Relaxed point defects in Cu12Sb3AsS16 (Amm2)

Each is one defect in a periodic cell, named by the atoms that it adds and removes. Nearby atoms may have rearranged, and its site needn't be the most stable one. Unless it was free, the lattice is the bulk crystal's, which may come from another functional.

One S vacancy (As3Cu36S47Sb9), relaxed in HSE06:
95
Lattice="0 0 -10.7147 0 11.4178 16.0721 15.2189 0 0" pbc="T T T"
Cu 14.708 0.039 -10.371
S 1.931 0.041 -6.719
S 5.783 0.039 -6.682
S 9.358 0.039 -6.687
S 13.22 0.038 -6.694
As 7.565 0.039 -5.359
Sb 15.195 0.039 -5.365
Cu 3.851 0.039 -5.336
Cu 11.278 0.039 -5.338
S 7.548 1.862 -4.079
S 3.818 1.93 -3.958
S 11.316 1.917 -3.954
S 15.105 1.96 -3.945
Cu 1.838 2.389 -2.99
Cu 9.378 1.952 -2.671
Cu 1.92 5.718 -2.656
Cu 5.728 1.911 -2.616
Cu 13.199 1.962 -2.633
S 9.383 0.039 -1.375
S 13.245 0.039 -1.364
S 5.633 0.039 -1.314
S 1.954 3.835 -1.3
S 5.798 3.85 -1.334
S 9.37 3.844 -1.331
S 13.217 3.859 -1.341
Sb 3.483 0.04 -0.176
Cu 7.496 0.041 0.01
Sb 11.293 0.039 0.02
As 7.579 3.844 -0.009
Cu 11.278 3.847 0.029
Sb 15.175 3.844 0.016
Cu 3.924 3.783 0.081
S 7.598 2.032 1.278
S 7.584 5.672 1.268
S 0.013 1.924 1.438
S 3.84 1.887 1.373
S 11.347 1.966 1.41
S 3.822 5.714 1.396
S 11.358 5.726 1.41
S 15.201 5.77 1.411
Cu 1.836 9.106 2.364
Cu 5.742 1.881 2.647
Cu 1.982 1.945 2.688
Cu 9.415 1.94 2.704
Cu 13.275 1.925 2.682
Cu 13.278 5.741 2.692
Cu 1.92 5.781 2.699
Cu 5.755 5.755 2.686
Cu 9.415 5.767 2.681
Cu 13.196 9.533 2.727
S 5.714 3.823 3.95
S 13.314 3.834 3.997
S 1.854 3.857 3.995
S 9.452 3.856 3.978
S 5.798 7.646 4.023
S 13.217 7.635 4.016
S 9.37 7.652 4.027
S 1.953 7.663 4.057
As 7.579 7.652 5.348
Cu 7.57 3.836 5.355
Sb 11.369 3.846 5.371
Cu 15.201 3.843 5.385
Sb 3.809 3.866 5.35
Cu 11.277 7.649 5.387
Cu 3.922 7.715 5.437
Sb 15.175 7.652 5.373
S 7.584 5.824 6.625
S 7.599 9.465 6.635
S 3.841 9.611 6.73
S 15.2 5.726 6.768
S 3.82 5.784 6.754
S 11.357 5.769 6.767
S 11.348 9.53 6.767
S 0.014 9.573 6.795
Cu 5.755 5.741 8.042
Cu 9.415 5.729 8.038
Cu 13.277 5.754 8.049
Cu 1.984 9.554 8.046
Cu 5.744 9.616 8.004
Cu 13.277 9.569 8.04
Cu 9.416 9.557 8.062
S 9.452 7.64 9.335
S 5.714 7.673 9.307
S 1.856 7.642 9.353
S 13.314 7.66 9.354
Sb 3.811 7.632 10.708
Sb 11.369 7.649 10.729
Cu 7.57 7.659 10.712
Cu 15.202 7.652 10.743
S 7.546 9.634 11.993
S 15.102 9.535 12.127
S 3.817 9.568 12.114
S 11.315 9.578 12.118
Cu 9.377 9.544 13.401
Cu 5.727 9.585 13.457

One S vacancy (As3Cu36S47Sb9), relaxed in r2SCAN:
95
Lattice="-15.1153 0 0 15.1153 0 10.6805 15.1153 11.3293 16.0208" pbc="T T T"
Cu -15.059 0 0.033
Sb -3.741 0 0.014
Cu -7.129 0 0.325
Cu 1.876 1.834 2.646
Cu -5.757 1.864 2.646
Cu -9.496 1.867 2.664
Cu -1.925 1.889 2.692
S -9.434 0 3.943
S -5.727 0 3.989
S -2.016 0 3.959
S 2.006 0 3.977
As -7.583 0 5.303
Cu -3.865 0 5.333
Cu 3.874 0 5.345
Cu -7.585 3.769 5.336
Sb -3.802 3.773 5.338
Cu 0.001 3.764 5.348
Sb -0.002 0 5.363
S 7.638 1.885 6.653
S -3.777 1.801 6.757
S 3.801 1.804 6.766
S 0.032 1.977 6.779
Cu 5.765 2.361 7.679
Cu -1.876 1.891 8.02
Cu 9.449 1.916 8.041
Cu 5.687 5.641 7.987
Cu -1.915 5.654 8.013
Cu 1.925 1.868 8.069
S -1.764 0 9.29
S 9.391 0 9.27
S -2.018 3.775 9.3
S 2.001 3.788 9.285
S 5.669 3.793 9.34
S 9.414 3.802 9.298
S 1.89 0 9.368
Sb 4.093 0 10.472
Cu 3.809 3.71 10.699
Sb -0.005 3.774 10.686
As 7.569 3.775 10.652
Cu 11.249 3.776 10.676
Sb 3.76 7.535 10.666
S 3.753 1.869 12.044
S 7.486 1.89 12.021
S 7.54 5.645 11.972
S 15.081 1.799 12.109
S 11.29 1.976 12.106
S 3.783 5.555 12.079
S 11.298 5.582 12.096
S -0.015 5.759 12.096
Cu 5.765 8.968 13.019
Cu 1.887 5.658 13.347
Cu 5.687 5.689 13.327
Cu 9.374 5.66 13.326
Cu 13.2 5.675 13.353
Cu -1.876 9.438 13.36
Cu 9.449 9.413 13.381
Cu 1.925 9.461 13.41
S 16.903 3.749 14.596
S 5.737 3.781 14.597
S 9.335 3.766 14.601
S 13.305 3.784 14.627
S 2.001 7.541 14.626
S 9.414 7.527 14.639
S 13.097 7.554 14.64
S 5.669 7.536 14.68
Sb 18.876 3.794 16.006
Cu 3.809 7.619 16.039
As 7.569 7.555 15.993
Cu 11.249 7.553 16.016
Sb 15.11 7.555 16.026
S 7.54 5.684 17.312
S 15.101 5.57 17.437
S 11.298 5.747 17.436
S 18.898 5.774 17.419
S 7.486 9.439 17.362
S 11.29 9.353 17.447
S 3.753 9.46 17.384
S 15.081 9.531 17.45
Cu 9.374 5.669 18.666
Cu 17.002 5.671 18.687
Cu 13.19 9.44 18.712
Cu 5.62 9.462 18.684
Cu 9.358 9.465 18.667
Cu 16.992 9.496 18.667
S 20.853 7.548 19.937
S 9.335 7.563 19.941
S 16.903 7.581 19.936
S 13.305 7.545 19.967
Sb 11.314 7.556 21.359
Cu 15.117 7.565 21.369
Cu 22.646 7.561 21.357
S 22.754 9.445 22.674
S 15.147 9.353 22.8
S 11.339 9.529 22.778
S 18.916 9.525 22.787

One Cu vacancy (As3Cu35S48Sb9), relaxed in r2SCAN:
95
Lattice="-15.1153 0 0 15.1153 0 10.6805 15.1153 11.3293 16.0208" pbc="T T T"
Cu 0 0 0.006
Cu -1.912 1.87 2.664
Cu 1.912 1.87 2.664
S -9.388 0 3.937
S -5.728 0 3.937
S -2.022 0 3.961
S 2.022 0 3.961
As -7.558 0 5.31
Cu -3.888 0 5.321
Sb 0 0 5.345
Cu 3.888 0 5.321
Cu -7.558 3.753 5.339
Sb -3.798 3.776 5.342
Cu 0 3.777 5.342
Sb 3.798 3.776 5.342
S 7.558 1.865 6.646
S -3.829 1.805 6.759
S 3.829 1.805 6.759
S 0 1.98 6.763
Cu -1.918 1.894 8.006
Cu 1.918 1.894 8.006
Cu 5.733 1.87 8.038
Cu 9.382 1.87 8.038
Cu -5.735 5.649 8.015
Cu 5.735 5.649 8.015
Cu -1.91 5.659 8.009
Cu 1.91 5.659 8.009
S -1.807 0 9.281
S 1.807 0 9.281
S 5.795 0 9.319
S 9.32 0 9.319
S -2.019 3.777 9.294
S 2.019 3.777 9.294
S 5.73 3.776 9.32
S 9.385 3.776 9.32
Sb 3.832 0 10.633
Sb 11.284 0 10.633
Sb 0 3.773 10.678
Cu 3.874 3.77 10.668
As 7.558 3.798 10.702
Cu 11.241 3.77 10.668
Sb -3.798 7.553 10.682
Cu 0 7.552 10.682
Sb 3.798 7.553 10.682
S 7.558 1.974 11.932
S 7.558 5.7 11.989
S 15.115 1.797 12.105
S 3.808 1.953 12.078
S 11.307 1.953 12.078
S 3.816 5.578 12.096
S 11.3 5.578 12.096
S 0 5.753 12.1
Cu 5.747 1.883 13.301
Cu 9.369 1.883 13.301
Cu 1.91 5.67 13.35
Cu 13.206 5.67 13.35
Cu -1.918 9.435 13.346
Cu 1.918 9.435 13.346
Cu 5.735 5.68 13.355
Cu 9.38 5.68 13.355
Cu 5.733 9.459 13.379
Cu 9.382 9.459 13.379
S 5.756 3.765 14.598
S 9.359 3.765 14.598
S 13.304 3.771 14.617
S 16.926 3.771 14.617
S 2.019 7.552 14.634
S 13.096 7.552 14.634
S 5.73 7.553 14.66
S 9.385 7.553 14.66
As 7.558 7.532 16.042
Cu 3.874 7.559 16.008
Cu 11.241 7.559 16.008
Sb 15.115 7.557 16.018
S 7.558 5.629 17.329
S 7.558 9.355 17.273
S 15.115 5.576 17.44
S 11.3 5.751 17.436
S 18.931 5.751 17.436
S 3.808 9.376 17.418
S 11.307 9.376 17.418
S 15.115 9.533 17.445
Cu 5.747 9.447 18.642
Cu 9.369 9.447 18.642
Cu 13.203 9.459 18.685
Cu 17.027 9.459 18.685
S 9.359 7.564 19.938
S 20.872 7.564 19.938
S 13.304 7.559 19.957
S 16.926 7.559 19.957
Cu 22.673 7.576 21.36
S 22.673 9.464 22.667
S 15.115 9.349 22.784
S 11.286 9.524 22.78
S 18.945 9.524 22.78
